Relaxed structures: Si0.375Ge0.625/Ge0.875Sn0.125 on Si0.25Ge0.75(001)

Each layer is strained to the substrate's lattice, and an alloy is one quasirandom cell.

A superlattice of the two layers (Ge71Si20Sn5), relaxed in r2SCAN:
96
Lattice="7.9139 0 0 0 7.9139 0 0 0 34.2899" pbc="T T T"
Si 7.904 3.964 0.624
Si 3.964 4.056 0.686
Si 3.991 7.82 0.725
Si 7.877 7.91 0.662
Ge 1.964 4.011 2.016
Ge 5.948 3.961 2.033
Ge 1.964 7.865 2.035
Si 5.947 7.912 2.047
Ge 1.98 1.989 3.402
Si 5.935 1.957 3.381
Si 1.979 5.929 3.465
Ge 5.939 5.961 3.461
Ge 3.991 1.981 4.787
Ge 7.881 1.981 4.798
Si 3.934 5.933 4.804
Ge 0.031 5.933 4.863
Ge 3.984 3.979 6.212
Ge 3.951 7.892 6.192
Ge 0.009 0.016 6.251
Ge 7.89 3.941 6.27
Si 5.92 3.96 7.634
Ge 5.92 7.909 7.634
Ge 1.999 0.033 7.663
Ge 1.998 3.925 7.66
Ge 5.903 2.006 9.033
Ge 5.907 5.905 9.035
Si 2.015 1.977 9.064
Ge 2.007 5.937 9.066
Ge 0.027 1.98 10.432
Si 3.937 1.98 10.43
Si 3.97 5.932 10.453
Ge 7.902 5.932 10.458
Si 3.985 0.007 11.764
Si 7.892 0.002 11.819
Si 3.954 3.949 11.76
Si 0.007 3.954 11.815
Si 5.922 0.03 13.139
Ge 5.921 3.922 13.151
Ge 1.998 3.982 13.168
Ge 1.998 7.885 13.15
Si 5.93 1.944 14.531
Ge 5.895 5.967 14.519
Ge 1.988 1.97 14.565
Si 2.023 5.939 14.566
Ge 7.877 1.963 15.944
Ge 0.014 5.944 15.885
Si 3.95 5.944 15.942
Ge 3.998 1.963 15.955
Ge 3.983 3.985 17.339
Ge 7.889 3.986 17.325
Ge 3.967 7.879 17.374
Ge 7.91 7.877 17.36
Ge 1.968 3.983 18.718
Ge 5.948 3.983 18.807
Ge 1.97 7.884 18.788
Ge 5.95 7.879 18.816
Ge 1.901 2.008 20.11
Ge 6.018 1.975 20.2
Ge 1.991 5.899 20.233
Ge 5.927 5.928 20.3
Ge 0.05 2.001 21.665
Sn 3.914 1.995 21.689
Ge 0.029 5.91 21.681
Ge 3.931 5.9 21.74
Ge 0.104 7.907 23.062
Ge 0.028 3.963 23.159
Ge 3.83 7.835 23.191
Ge 3.94 4.014 23.287
Sn 5.963 0.05 24.598
Ge 5.978 3.932 24.618
Ge 1.945 3.987 24.7
Ge 1.927 7.875 24.686
Ge 1.897 1.974 26.082
Ge 6.032 2.076 26.156
Ge 1.953 5.933 26.206
Sn 5.931 5.865 26.299
Ge 0.03 2.003 27.655
Sn 3.942 1.998 27.661
Ge 0.103 5.921 27.759
Ge 3.831 5.917 27.783
Ge 0.022 0.009 29.118
Ge 0.051 3.955 29.162
Ge 3.934 7.858 29.233
Ge 3.905 4.013 29.277
Ge 5.971 3.988 30.592
Ge 1.939 7.909 30.634
Ge 5.972 7.886 30.585
Ge 1.939 3.967 30.699
Ge 6.022 1.978 31.977
Ge 1.885 1.961 32.052
Ge 5.963 5.94 32.074
Ge 1.952 5.958 32.122
Sn 3.972 1.969 33.536
Ge 7.893 1.969 33.544
Ge 3.975 5.95 33.525
Ge 7.895 5.948 33.562
